Relaxed structures from a DFT study of Ta(NtBu)(NEt2)3 adsorbed on fluorinated monoclinic HfO2(-111), with 18.3 F per nm²

They can include metastable forms and reference structures, such as a clean host or a free molecule. Learned potentials proposed many of the starting structures, and made any amorphous part.

A slab (C16F64H39Hf48N4O64Ta), relaxed in r2SCAN+rVV10 with the first 64 atoms held:
236
Lattice="14.5298 0 0 -5.9445 12.018 0 0 0 35" pbc="T T F"
F -1.193 2.965 5
F 6.072 2.965 5
F -4.166 8.973 5
F 3.099 8.973 5
F 3.306 3.87 5.549
F 10.571 3.87 5.549
F 0.333 9.879 5.549
F 7.598 9.879 5.549
F 3.606 1.251 5.791
F 10.871 1.251 5.791
F 0.634 7.26 5.791
F 7.899 7.26 5.791
F 1.151 2.076 5.911
F 8.416 2.076 5.911
F -1.821 8.085 5.911
F 5.444 8.085 5.911
F -1.572 5.161 6.112
F 5.693 5.161 6.112
F -4.544 11.17 6.112
F 2.72 11.17 6.112
F 6.297 0.886 6.436
F 13.562 0.886 6.436
F 3.325 6.895 6.436
F 10.59 6.895 6.436
Hf -0.666 3.264 6.786
Hf 6.599 3.264 6.786
O 0.998 4.401 6.83
O 8.263 4.401 6.83
Hf -3.638 9.273 6.786
Hf 3.627 9.273 6.786
O -1.975 10.41 6.83
O 5.29 10.41 6.83
Hf 2.583 2.976 7.045
Hf 9.848 2.976 7.045
Hf -0.39 8.985 7.045
Hf 6.875 8.985 7.045
Hf 4.534 0.224 7.232
Hf 11.798 0.224 7.232
Hf 1.561 6.233 7.232
Hf 8.826 6.233 7.232
F 4.669 2.536 7.5
F 11.934 2.536 7.5
F 1.697 8.545 7.5
F 8.962 8.545 7.5
Hf 0.594 0.057 7.713
Hf 7.859 0.057 7.713
Hf -2.378 6.066 7.713
Hf 4.886 6.066 7.713
F 2.597 0.855 7.872
F 9.862 0.855 7.872
O 3.184 4.897 7.941
O 10.449 4.897 7.941
F -0.375 6.864 7.872
F 6.89 6.864 7.872
O 0.212 10.906 7.941
O 7.477 10.906 7.941
O 0.46 2.122 8.205
O 7.725 2.122 8.205
O -2.512 8.131 8.205
O 4.753 8.131 8.205
O -1.278 4.492 8.454
O 5.987 4.492 8.454
O -4.251 10.501 8.454
O 3.014 10.501 8.454
O 4.783 0.609 9.134
O 12.031 0.576 9.173
O 1.798 6.603 9.173
O 9.039 6.587 9.193
O 2.822 2.868 9.512
O 10.1 2.851 9.49
O -0.145 8.829 9.532
O 7.146 8.82 9.532
O 0.305 0.1 9.819
O 7.596 0.121 9.813
O -2.665 6.11 9.816
O 4.612 6.131 9.806
Hf 2.755 4.941 10.099
Hf 10.04 4.941 10.111
Hf 7.09 10.911 10.09
O 0.85 4.258 10.243
O -2.127 10.226 10.213
O 5.179 10.238 10.213
Hf -0.223 10.994 10.158
Hf 8.195 2.137 10.305
Hf 0.941 2.157 10.295
O 8.145 4.247 10.273
Hf 5.212 8.149 10.306
Hf -2.053 8.154 10.283
Hf -1.121 4.682 10.498
Hf 6.165 4.699 10.463
O -4.068 8.588 10.53
O 3.226 8.596 10.549
Hf -4.087 10.686 10.516
Hf 3.186 10.71 10.501
O -1.08 2.587 10.568
O 6.223 2.611 10.577
Hf 11.553 1.871 10.707
Hf 1.319 7.902 10.731
Hf 4.372 1.806 10.752
Hf 8.597 7.87 10.784
O 2.434 0.722 10.958
O 9.716 0.741 11.009
O -0.529 6.694 11.006
O 6.739 6.673 11.068
O 4.276 4.056 11.331
O 11.49 3.991 11.377
O 1.312 10 11.354
O 8.547 9.973 11.405
O 5.157 0.185 11.568
O 12.557 0.192 11.624
O 2.231 6.208 11.677
O 9.591 6.201 11.703
O -1.968 8.31 12.342
O 8.438 2.445 12.393
O 1.157 2.463 12.352
O 5.371 8.345 12.371
O 3.811 10.773 12.531
O 6.52 4.611 12.635
O -0.753 4.685 12.628
O -3.565 10.774 12.618
F 7.515 0.047 12.8
O 3.844 2.07 12.834
F 0.244 0.016 12.939
O 11.197 1.887 12.867
O 0.832 7.979 12.887
Hf 2.289 0.833 13.028
F 4.358 6.071 12.98
O 8.123 7.889 12.955
Hf 9.422 0.724 13.14
Hf -0.844 6.799 13.074
Hf 6.388 6.753 13.161
F -2.841 5.936 13.303
F -0.624 10.248 13.321
Hf 4.605 3.871 13.418
F 6.722 10.289 13.359
Hf 12.807 0.56 13.547
Hf 11.906 3.76 13.601
F 2.556 4.42 13.628
F 9.781 4.371 13.626
Hf 2.452 6.769 13.644
Hf 1.416 10.058 13.611
Hf 9.73 6.665 13.698
O 3.024 8.654 13.83
Hf 8.83 9.888 13.752
O -1.075 2.369 13.925
O -4.144 8.507 13.855
Hf 7.8 3.551 13.982
Hf -2.466 9.644 14.025
Hf 4.753 9.625 13.992
O 6.106 2.481 14.082
Hf 0.524 3.603 14.059
F 0.693 5.916 14.334
F 7.936 5.781 14.384
F 5.117 11.953 14.422
F 3.72 0.105 14.482
F 1.493 1.721 14.679
F -1.525 7.795 14.71
F 5.729 7.814 14.736
F 2.853 11.134 14.696
F 8.789 1.822 14.759
F 5.556 5.075 14.787
F -4.264 10.728 14.944
F -1.309 4.622 14.954
F 7.816 11.581 15.019
F 0.443 11.816 14.968
F 11.175 3.062 15.238
Hf 5.184 1.277 15.327
F 3.969 2.946 15.277
F 8.157 8.977 15.292
F 0.87 9.244 15.253
F 3.144 6.306 15.37
F 10.314 6.216 15.473
F -1.908 10.03 15.83
F 1.041 3.827 15.877
F 4.898 9.857 15.878
F 7.58 3.621 15.986
H 2.901 1.138 16.456
H 8.092 0.329 16.676
H 7.078 5.752 16.739
H 5.453 6.345 16.895
H 10.354 4.21 16.986
H 8.923 5.179 17.207
N 5.739 1.563 17.34
H -0.178 11.415 17.306
C 3.273 0.894 17.457
C 6.337 6.065 17.473
H 7.165 8.043 17.532
H -2.41 11.852 17.5
C 7.756 0.119 17.69
H 10.636 1.44 17.743
C 9.679 4.61 17.746
C 6.254 0.23 17.832
H 4.112 2.86 17.772
H 3.319 5.047 17.837
H 2.138 11.124 17.931
C 4.382 1.82 17.962
H 2.388 1.037 18.079
H 11.713 2.796 18.063
H 10.746 6.44 18.069
H 3.766 6.703 18.211
C 6.867 7.268 18.24
Ta 7.064 3.242 18.302
N 6.006 4.905 18.317
H 8.265 0.799 18.379
C 11.045 2.073 18.534
N 9.015 3.514 18.462
C 3.655 5.707 18.64
C 10.437 5.572 18.653
H 7.734 6.994 18.844
H 5.963 0.154 18.884
H 6.11 7.699 18.897
H 4.504 1.7 19.037
H 11.338 5.12 19.072
H 11.641 1.449 19.203
C 9.924 2.753 19.314
C 4.941 5.203 19.285
H 2.867 5.758 19.394
H 9.807 5.911 19.479
H 9.338 2 19.838
H 4.74 4.287 19.839
N 6.717 2.58 19.913
H 5.3 5.939 20.015
H 10.356 3.405 20.086
H 7.138 0.107 20.897
H 4.756 0.996 21.064
C 6.576 2.175 21.285
H 4.468 2.719 21.377
H 8.476 1.121 21.458
C 7.411 0.919 21.574
C 5.108 1.869 21.618
H 8.103 3.571 21.922
H 6.461 4.222 21.99
C 7.067 3.332 22.166
H 7.241 0.58 22.598
H 5 1.651 22.682
H 7.004 3.066 23.224

A slab (C16F64H39Hf48N4O64Ta), relaxed in r2SCAN+rVV10 with the first 64 atoms held:
236
Lattice="14.5298 0 0 -5.9445 12.018 0 0 0 35" pbc="T T F"
F -1.193 2.965 5
F 6.072 2.965 5
F -4.166 8.973 5
F 3.099 8.973 5
F 3.306 3.87 5.549
F 10.571 3.87 5.549
F 0.333 9.879 5.549
F 7.598 9.879 5.549
F 3.606 1.251 5.791
F 10.871 1.251 5.791
F 0.634 7.26 5.791
F 7.899 7.26 5.791
F 1.151 2.076 5.911
F 8.416 2.076 5.911
F -1.821 8.085 5.911
F 5.444 8.085 5.911
F -1.572 5.161 6.112
F 5.693 5.161 6.112
F -4.544 11.17 6.112
F 2.72 11.17 6.112
F 6.297 0.886 6.436
F 13.562 0.886 6.436
F 3.325 6.895 6.436
F 10.59 6.895 6.436
Hf -0.666 3.264 6.786
Hf 6.599 3.264 6.786
O 0.998 4.401 6.83
O 8.263 4.401 6.83
Hf -3.638 9.273 6.786
Hf 3.627 9.273 6.786
O -1.975 10.41 6.83
O 5.29 10.41 6.83
Hf 2.583 2.976 7.045
Hf 9.848 2.976 7.045
Hf -0.39 8.985 7.045
Hf 6.875 8.985 7.045
Hf 4.534 0.224 7.232
Hf 11.798 0.224 7.232
Hf 1.561 6.233 7.232
Hf 8.826 6.233 7.232
F 4.669 2.536 7.5
F 11.934 2.536 7.5
F 1.697 8.545 7.5
F 8.962 8.545 7.5
Hf 0.594 0.057 7.713
Hf 7.859 0.057 7.713
Hf -2.378 6.066 7.713
Hf 4.886 6.066 7.713
F 2.597 0.855 7.872
F 9.862 0.855 7.872
O 3.184 4.897 7.941
O 10.449 4.897 7.941
F -0.375 6.864 7.872
F 6.89 6.864 7.872
O 0.212 10.906 7.941
O 7.477 10.906 7.941
O 0.46 2.122 8.205
O 7.725 2.122 8.205
O -2.512 8.131 8.205
O 4.753 8.131 8.205
O -1.278 4.492 8.454
O 5.987 4.492 8.454
O -4.251 10.501 8.454
O 3.014 10.501 8.454
O 4.753 0.584 9.188
O 12.02 0.596 9.175
O 1.802 6.603 9.169
O 9.063 6.591 9.163
O 2.795 2.792 9.466
O 10.107 2.83 9.497
O -0.138 8.853 9.501
O 7.112 8.872 9.47
O 0.3 0.114 9.809
O 7.582 0.1 9.812
O -2.653 6.12 9.815
O 4.606 6.144 9.807
Hf 2.793 4.879 10.059
Hf 10.044 4.916 10.089
Hf -0.208 10.97 10.123
Hf 7.044 10.96 10.098
O 0.868 4.226 10.2
Hf 0.924 2.134 10.288
Hf 8.168 2.141 10.28
O 8.152 4.222 10.252
Hf -2.04 8.152 10.305
Hf 5.218 8.152 10.305
O -2.099 10.251 10.285
O 5.145 10.258 10.252
O 6.2 2.583 10.541
Hf -1.106 4.684 10.498
Hf 6.125 4.686 10.53
Hf -4.091 10.703 10.49
Hf 3.167 10.684 10.502
O -1.077 2.582 10.556
O -4.042 8.597 10.561
O 3.217 8.576 10.591
Hf 11.558 1.892 10.744
Hf 1.314 7.866 10.704
Hf 8.577 7.907 10.676
Hf 4.291 1.906 10.783
O 2.431 0.677 11.015
O 9.693 0.708 11.023
O -0.508 6.721 10.991
O 6.743 6.752 10.976
O 4.26 3.975 11.154
O 8.524 10.023 11.323
O 11.519 3.988 11.363
O 1.267 9.98 11.36
O 9.566 6.241 11.61
O 5.359 0.246 11.683
O 12.488 0.218 11.664
O 2.299 6.109 11.664
O 8.18 2.257 12.383
O 1.139 2.397 12.354
O -1.792 8.376 12.368
O 5.46 8.439 12.365
O -0.525 4.739 12.533
O 6.827 4.819 12.578
O -3.701 10.65 12.599
O 3.561 10.686 12.622
O 8.226 7.966 12.811
O 3.837 1.826 12.893
O 11.067 1.947 12.902
F -2.772 6.029 12.875
O 0.992 7.856 12.872
F 0.094 0.023 13.03
F 4.552 6.003 12.977
Hf 2.165 0.736 13.122
Hf 9.385 0.74 13.103
Hf -0.745 6.737 13.119
Hf 6.507 6.796 13.101
F 1.446 11.935 13.209
F 9.634 4.294 13.27
Hf 2.662 6.535 13.547
Hf 9.802 6.637 13.531
F -0.462 10.332 13.479
F 6.767 10.414 13.495
Hf 12.696 0.686 13.643
Hf 1.625 9.777 13.614
Hf 8.895 9.865 13.571
Hf 5.447 0.747 13.677
Hf 11.695 3.905 13.748
O -1.221 2.562 13.859
Hf 0.487 3.585 13.948
Hf 7.665 3.566 13.935
F 2.683 4.112 13.893
O 3.196 8.378 13.927
O -4.092 8.452 13.96
Hf -2.417 9.582 14.007
Hf 4.81 9.603 14.07
O 5.914 2.634 14.275
F -2.222 11.792 14.3
F 0.905 5.841 14.369
F 4.977 11.919 14.362
F 8.071 6.139 14.454
F 8.66 1.697 14.709
F 1.411 1.751 14.703
F -1.384 5.011 14.724
F -1.465 7.741 14.713
F 5.756 7.756 14.721
F -4.462 10.998 14.815
F 2.927 10.683 14.925
F 5.992 4.997 15.003
F 10.723 5.569 14.967
Hf 4.397 3.804 15.211
F 0.885 9.081 15.235
F 8.172 9.17 15.195
F 6.108 0.04 15.339
F 13.416 0.117 15.323
F 11.113 2.988 15.299
F 3.56 5.811 15.297
F 3.895 1.977 15.71
F 8.364 3.961 15.669
F 0.594 3.763 15.868
F -2.238 9.791 15.889
F 5.216 9.851 15.903
H 2.504 3.996 16.412
H -5.185 11.832 16.86
H 3.117 0.362 17.109
H 7.162 4.777 17.107
H 5.012 6.066 17.227
H 8.594 0.466 17.287
H 8.363 2.216 17.288
N 4.471 3.998 17.337
H 0.875 1.478 17.42
C 2.965 4.068 17.422
H 0.863 11.271 17.477
H -0.85 11.518 17.463
C 1.06 0.438 17.698
H 2.649 6.208 17.655
C 8.569 1.354 17.921
H 2.572 3.146 17.883
C 5.177 5.206 17.883
C 2.527 0.194 18.017
C 6.658 4.96 18.05
H 1.253 5.176 17.982
C 2.332 5.266 18.098
C 0.029 11.589 18.107
H -3.252 11.159 18.274
H 9.564 1.48 18.354
H 0.414 0.188 18.541
N 6.18 0.976 18.503
H 7.116 5.841 18.503
Ta 4.627 2.165 18.674
H 6.843 4.115 18.717
H 4.732 5.43 18.852
H -0.318 9.633 18.92
C 7.527 1.227 19.023
N 3.057 1.057 19.089
H 2.566 5.274 19.163
C -0.14 10.645 19.288
H 7.501 2.147 19.613
H 7.806 0.421 19.714
H 0.745 10.618 19.927
H -0.993 10.947 19.896
H 1.267 1.417 20.134
N 4.858 3.011 20.206
C 2.275 1.025 20.325
H -4.279 10.947 20.304
H 6.209 5.266 20.896
H 2.751 1.711 21.023
C -3.777 11.662 20.958
H 7.259 3.864 21.146
H -2.788 11.267 21.197
C 5.154 3.476 21.536
C 6.383 4.392 21.525
H 3.758 5.133 21.451
H -4.354 11.725 21.883
H 6.276 1.689 22.021
H 3.054 3.639 22.085
C 3.951 4.259 22.076
C 5.434 2.256 22.422
H 4.564 1.598 22.456
H 6.602 4.737 22.537
H 4.145 4.603 23.095
H 5.674 2.569 23.441

A slab (C16F64H39Hf48N4O64Ta), relaxed in r2SCAN+rVV10 with the first 64 atoms held:
236
Lattice="14.5298 0 0 -5.9445 12.018 0 0 0 35" pbc="T T F"
F -1.193 2.965 5
F 6.072 2.965 5
F -4.166 8.973 5
F 3.099 8.973 5
F 3.306 3.87 5.549
F 10.571 3.87 5.549
F 0.333 9.879 5.549
F 7.598 9.879 5.549
F 3.606 1.251 5.791
F 10.871 1.251 5.791
F 0.634 7.26 5.791
F 7.899 7.26 5.791
F 1.151 2.076 5.911
F 8.416 2.076 5.911
F -1.821 8.085 5.911
F 5.444 8.085 5.911
F -1.572 5.161 6.112
F 5.693 5.161 6.112
F -4.544 11.17 6.112
F 2.72 11.17 6.112
F 6.297 0.886 6.436
F 13.562 0.886 6.436
F 3.325 6.895 6.436
F 10.59 6.895 6.436
Hf -0.666 3.264 6.786
Hf 6.599 3.264 6.786
O 0.998 4.401 6.83
O 8.263 4.401 6.83
Hf -3.638 9.273 6.786
Hf 3.627 9.273 6.786
O -1.975 10.41 6.83
O 5.29 10.41 6.83
Hf 2.583 2.976 7.045
Hf 9.848 2.976 7.045
Hf -0.39 8.985 7.045
Hf 6.875 8.985 7.045
Hf 4.534 0.224 7.232
Hf 11.798 0.224 7.232
Hf 1.561 6.233 7.232
Hf 8.826 6.233 7.232
F 4.669 2.536 7.5
F 11.934 2.536 7.5
F 1.697 8.545 7.5
F 8.962 8.545 7.5
Hf 0.594 0.057 7.713
Hf 7.859 0.057 7.713
Hf -2.378 6.066 7.713
Hf 4.886 6.066 7.713
F 2.597 0.855 7.872
F 9.862 0.855 7.872
O 3.184 4.897 7.941
O 10.449 4.897 7.941
F -0.375 6.864 7.872
F 6.89 6.864 7.872
O 0.212 10.906 7.941
O 7.477 10.906 7.941
O 0.46 2.122 8.205
O 7.725 2.122 8.205
O -2.512 8.131 8.205
O 4.753 8.131 8.205
O -1.278 4.492 8.454
O 5.987 4.492 8.454
O -4.251 10.501 8.454
O 3.014 10.501 8.454
O 4.788 0.602 9.176
O 12.025 0.575 9.173
O 1.796 6.585 9.166
O 9.075 6.611 9.155
O 2.826 2.845 9.516
O 10.108 2.819 9.465
O -0.147 8.87 9.491
O 7.115 8.859 9.466
O 0.315 0.104 9.819
O 7.585 0.11 9.817
O -2.663 6.114 9.802
O 4.602 6.122 9.817
Hf 2.782 4.914 10.104
Hf 10.044 4.9 10.056
Hf 7.071 10.937 10.089
Hf -0.215 10.959 10.121
O 8.142 4.222 10.169
O -2.123 10.261 10.204
Hf 0.918 2.145 10.302
Hf 8.181 2.141 10.278
O 0.861 4.251 10.343
Hf -2.059 8.162 10.337
Hf 5.21 8.156 10.319
O 5.167 10.258 10.28
O -1.107 2.618 10.516
O 6.209 2.591 10.542
Hf 6.159 4.696 10.509
Hf -4.083 10.705 10.498
Hf 3.177 10.698 10.501
Hf -1.132 4.709 10.552
O -4.055 8.585 10.62
O 3.224 8.605 10.564
Hf 11.566 1.886 10.699
Hf 1.317 7.902 10.684
Hf 8.554 7.887 10.676
Hf 4.317 1.886 10.751
O 2.533 0.653 10.957
O 9.728 0.688 11.007
O -0.505 6.749 10.979
O 6.727 6.753 10.982
O 4.286 3.987 11.345
O 11.455 3.976 11.353
O 1.279 10.025 11.359
O 8.5 10.001 11.36
O 9.417 6.14 11.584
O 2.301 6.233 11.61
O 5.306 0.225 11.692
O 12.591 0.217 11.653
O 0.962 2.129 12.272
O 8.351 2.346 12.34
O -1.665 8.665 12.348
F -2.846 6.552 12.402
O 5.482 8.426 12.392
O 6.788 4.787 12.532
O -3.767 10.725 12.627
O 3.575 10.695 12.645
O -1.049 4.894 12.706
O 11.161 1.91 12.847
O 0.955 7.923 12.804
O 8.235 7.896 12.845
O 3.824 1.942 12.897
F 4.495 6.012 12.924
Hf 2.1 0.82 13.042
Hf 9.41 0.778 13.085
Hf 6.501 6.761 13.129
Hf -0.823 6.878 13.079
F 2.444 4.31 13.276
F 1.481 11.981 13.269
F 9.758 4.282 13.438
Hf 9.893 6.555 13.428
F -5.842 11.897 13.425
Hf 12.67 0.622 13.598
Hf 11.971 3.797 13.615
Hf 2.432 6.473 13.567
Hf 1.634 9.762 13.602
Hf 8.925 9.752 13.588
F 6.737 10.438 13.609
F -0.437 10.475 13.621
Hf 5.439 0.688 13.703
O -1.069 2.411 13.819
O 6.063 2.563 13.843
Hf 4.4 3.889 13.774
O 3.162 8.307 13.919
O -4.063 8.386 13.895
Hf 7.75 3.623 13.997
Hf 4.758 9.53 14.099
Hf -2.46 9.658 14.085
F 8.166 5.962 14.406
F 0.64 6.088 14.435
F -2.301 11.919 14.359
F 4.96 11.984 14.421
F 11.334 5.603 14.602
F 8.755 1.791 14.695
F -1.624 7.747 14.699
F 5.742 7.702 14.746
F 5.918 4.932 14.754
F 1.404 1.555 14.908
F 3.469 5.535 15.039
F -4.287 10.588 14.979
F 2.952 10.576 14.963
F 11.31 2.898 15.246
F 0.847 9.034 15.185
F 8.131 9.152 15.222
F 3.855 2.903 15.308
F -1.139 4.312 15.36
F 6.092 0.263 15.453
F 13.409 0.677 15.583
Hf -0.163 2.608 15.716
F 8.052 3.863 15.863
F -1.955 9.875 15.904
F 5.293 9.872 15.89
F 1.282 3.712 16.366
H 1.597 6.529 16.799
H -5.034 11.987 16.844
H -0.914 6.149 16.913
H 3.811 0.93 17.311
H 3.264 4.93 17.394
H 5.271 1.895 17.479
H 11.919 2.132 17.5
H 12.575 3.771 17.533
H 4.685 3.925 17.466
H 1.308 8.141 17.47
C 1.521 7.102 17.725
H -1.149 7.729 17.664
N -0.521 2.243 17.833
C 0.84 0.155 17.916
H 13.221 0.276 17.884
C -0.94 6.676 17.867
C 4.536 1.312 18.033
C 12.619 2.794 18.023
C 3.876 4.341 18.073
H 1.721 0.742 18.202
H 2.479 7.052 18.244
C 14.066 0.829 18.305
H -5.016 11.203 18.407
H 5.06 0.46 18.471
H -1.752 6.265 18.473
N 3.055 3.251 18.612
C 0.4 6.524 18.594
H 5.034 6.047 18.714
N 0.644 5.122 18.84
Ta 1.099 3.419 18.896
C 3.855 2.134 19.122
C 4.454 5.236 19.162
H 13.945 0.82 19.391
H 11.135 3.337 19.449
C 12.162 2.97 19.462
H 3.212 1.475 19.712
H 4.61 2.51 19.825
H 5.117 4.686 19.832
H 3.65 5.672 19.759
H 0.222 8.336 19.762
C 0.352 7.266 19.933
H 12.171 2.03 20.015
H -1.747 3.693 19.99
H 1.376 1.004 20.456
H -0.483 6.912 20.542
H 1.28 7.111 20.489
N 0.759 2.971 20.79
C 1.15 1.657 21.306
H 0.009 4.815 21.331
H 13.656 0.941 21.652
C 0.335 3.907 21.832
H 2.085 1.731 21.877
C 0.091 0.971 22.163
H 2.314 4.63 22.299
H -0.536 3.503 22.365
H -5.547 11.965 22.378
C 1.438 4.246 22.826
H -0.05 1.481 23.116
H 1.746 3.381 23.417
H 1.091 5.012 23.522

A slab (C16F64H39Hf48N4O64Ta), relaxed in r2SCAN+rVV10 with the first 64 atoms held:
236
Lattice="14.5298 0 0 -5.9445 12.018 0 0 0 35" pbc="T T F"
F -1.193 2.965 5
F 6.072 2.965 5
F -4.166 8.973 5
F 3.099 8.973 5
F 3.306 3.87 5.549
F 10.571 3.87 5.549
F 0.333 9.879 5.549
F 7.598 9.879 5.549
F 3.606 1.251 5.791
F 10.871 1.251 5.791
F 0.634 7.26 5.791
F 7.899 7.26 5.791
F 1.151 2.076 5.911
F 8.416 2.076 5.911
F -1.821 8.085 5.911
F 5.444 8.085 5.911
F -1.572 5.161 6.112
F 5.693 5.161 6.112
F -4.544 11.17 6.112
F 2.72 11.17 6.112
F 6.297 0.886 6.436
F 13.562 0.886 6.436
F 3.325 6.895 6.436
F 10.59 6.895 6.436
Hf -0.666 3.264 6.786
Hf 6.599 3.264 6.786
O 0.998 4.401 6.83
O 8.263 4.401 6.83
Hf -3.638 9.273 6.786
Hf 3.627 9.273 6.786
O -1.975 10.41 6.83
O 5.29 10.41 6.83
Hf 2.583 2.976 7.045
Hf 9.848 2.976 7.045
Hf -0.39 8.985 7.045
Hf 6.875 8.985 7.045
Hf 4.534 0.224 7.232
Hf 11.798 0.224 7.232
Hf 1.561 6.233 7.232
Hf 8.826 6.233 7.232
F 4.669 2.536 7.5
F 11.934 2.536 7.5
F 1.697 8.545 7.5
F 8.962 8.545 7.5
Hf 0.594 0.057 7.713
Hf 7.859 0.057 7.713
Hf -2.378 6.066 7.713
Hf 4.886 6.066 7.713
F 2.597 0.855 7.872
F 9.862 0.855 7.872
O 3.184 4.897 7.941
O 10.449 4.897 7.941
F -0.375 6.864 7.872
F 6.89 6.864 7.872
O 0.212 10.906 7.941
O 7.477 10.906 7.941
O 0.46 2.122 8.205
O 7.725 2.122 8.205
O -2.512 8.131 8.205
O 4.753 8.131 8.205
O -1.278 4.492 8.454
O 5.987 4.492 8.454
O -4.251 10.501 8.454
O 3.014 10.501 8.454
O 4.764 0.586 9.169
O 12.028 0.582 9.172
O 1.791 6.595 9.169
O 9.055 6.592 9.172
O 2.822 2.842 9.476
O 10.09 2.841 9.481
O 7.117 8.849 9.483
O -0.15 8.852 9.477
O 0.309 0.108 9.816
O 7.574 0.11 9.815
O -2.663 6.118 9.816
O 4.602 6.119 9.815
Hf 2.771 4.925 10.088
Hf 10.037 4.923 10.089
Hf -0.201 10.935 10.088
Hf 7.066 10.931 10.09
Hf 0.918 2.142 10.294
Hf 8.183 2.14 10.296
O 0.871 4.24 10.263
O 8.137 4.238 10.268
Hf 5.211 8.148 10.3
Hf -2.055 8.152 10.296
O -2.102 10.25 10.264
O 5.165 10.246 10.27
O -1.078 2.587 10.536
O 6.187 2.586 10.535
Hf -1.124 4.685 10.512
Hf 6.14 4.684 10.511
O -4.051 8.595 10.537
O 3.215 8.595 10.536
Hf -4.096 10.693 10.514
Hf 3.169 10.693 10.511
Hf 4.289 1.901 10.713
Hf 11.556 1.896 10.717
Hf 1.317 7.909 10.712
Hf 8.581 7.904 10.72
O 2.456 0.708 10.984
O 9.721 0.702 10.985
O -0.517 6.718 10.983
O 6.748 6.712 10.99
O 4.237 3.986 11.326
O 11.505 3.983 11.335
O 1.267 9.995 11.328
O 8.532 9.989 11.337
O 5.268 0.228 11.638
O 12.538 0.222 11.642
O 2.295 6.236 11.637
O 9.564 6.234 11.641
O 1.071 2.341 12.348
O 8.327 2.326 12.351
O 5.354 8.335 12.356
O -1.899 8.354 12.35
O -0.657 4.717 12.602
O 6.597 4.703 12.602
O -3.628 10.725 12.609
O 3.629 10.714 12.607
O 3.874 1.93 12.854
O 11.137 1.917 12.852
F -2.795 5.973 12.931
F 4.459 5.963 12.944
O 0.903 7.94 12.853
O 8.161 7.924 12.862
F -5.766 11.976 12.934
F 1.492 11.974 12.937
Hf 2.178 0.767 13.081
Hf 9.442 0.757 13.086
Hf -0.796 6.778 13.081
Hf 6.463 6.763 13.092
F 2.383 4.282 13.312
F 9.642 4.27 13.301
F -0.588 10.293 13.314
F 6.673 10.276 13.31
Hf 5.494 0.583 13.575
Hf 12.766 0.575 13.579
Hf 2.517 6.594 13.575
Hf 9.789 6.585 13.577
Hf 4.47 3.843 13.763
Hf 11.739 3.837 13.753
Hf 8.77 9.842 13.76
Hf 1.506 9.854 13.756
O 13.325 2.413 13.942
O 10.358 8.42 13.937
O 6.057 2.42 13.969
Hf 0.45 3.56 14.024
Hf 7.717 3.555 14.023
O 3.09 8.427 13.969
Hf -2.516 9.569 14.041
Hf 4.748 9.566 14.038
F 8.024 5.917 14.372
F 0.747 5.95 14.375
F 5.053 11.944 14.381
F -2.221 11.964 14.38
F 8.628 1.649 14.689
F 1.354 1.651 14.688
F -1.61 7.668 14.691
F 5.66 7.669 14.697
F -1.342 4.691 14.911
F 5.901 4.742 14.898
F -4.307 10.692 14.922
F 2.943 10.73 14.909
F 10.744 5.521 14.992
F 3.442 5.566 15.022
F 7.774 11.531 14.998
F 0.488 11.571 15.014
F 10.986 2.927 15.224
F 0.786 8.942 15.247
F 8.046 8.931 15.249
F 3.751 2.938 15.257
F 8.206 3.815 15.826
F 1.039 3.868 15.79
F -1.907 9.894 15.798
F 5.289 9.865 15.823
H -3.48 7.461 16.6
H 12.322 1.321 16.699
H -0.999 2.614 16.895
H 9.122 5.813 16.891
H -1.252 6.507 17.131
H 9.973 8.807 17.068
H 0.458 6.114 17.154
C 13.12 1.705 17.342
H 8.057 7.176 17.331
H 13.904 0.947 17.4
H 10.358 1.88 17.443
C -3.872 8.04 17.44
H 0.002 8.556 17.585
C 8.76 6.43 17.714
H 9.719 3.47 17.79
C -0.382 6.435 17.788
H -3.027 8.533 17.92
H 2.003 4.808 18.048
C 10.234 2.622 18.242
H 1.115 3.328 18.378
H 8.228 5.771 18.403
C 9.945 7.099 18.419
C -0.089 7.811 18.378
C 12.565 2.036 18.727
N 11.541 3.071 18.715
C 1.544 4.218 18.842
N -0.669 5.413 18.788
H 8.416 1.679 18.948
N 10.865 6.094 18.864
H 0.838 7.821 18.955
H -0.905 8.11 19.04
H 12.185 1.121 19.204
C 9.369 2.032 19.35
H 8.738 8.685 19.292
H -1.122 2.366 19.351
Ta 12.041 4.876 19.419
H 2.336 3.908 19.527
C 0.479 5.005 19.596
C 9.437 7.91 19.617
H 9.861 1.185 19.835
H 9.164 2.788 20.111
H 0.939 5.881 20.077
H 10.274 8.387 20.132
H 8.924 7.254 20.323
H 0.112 4.389 20.427
H -1.367 3.133 21.438
N 11.991 4.873 21.41
H -1.493 7.401 21.714
H 10.735 6.488 21.788
H 10.858 2.396 21.92
C 12.543 3.726 22.124
C 11.544 5.951 22.286
C -1.863 6.927 22.626
C 11.481 2.806 22.716
H -1.301 4.069 22.912
H -1.025 6.416 23.103
H 11.125 5.533 23.21
H 11.943 1.979 23.259
H -2.213 7.707 23.305
H 10.833 3.343 23.41
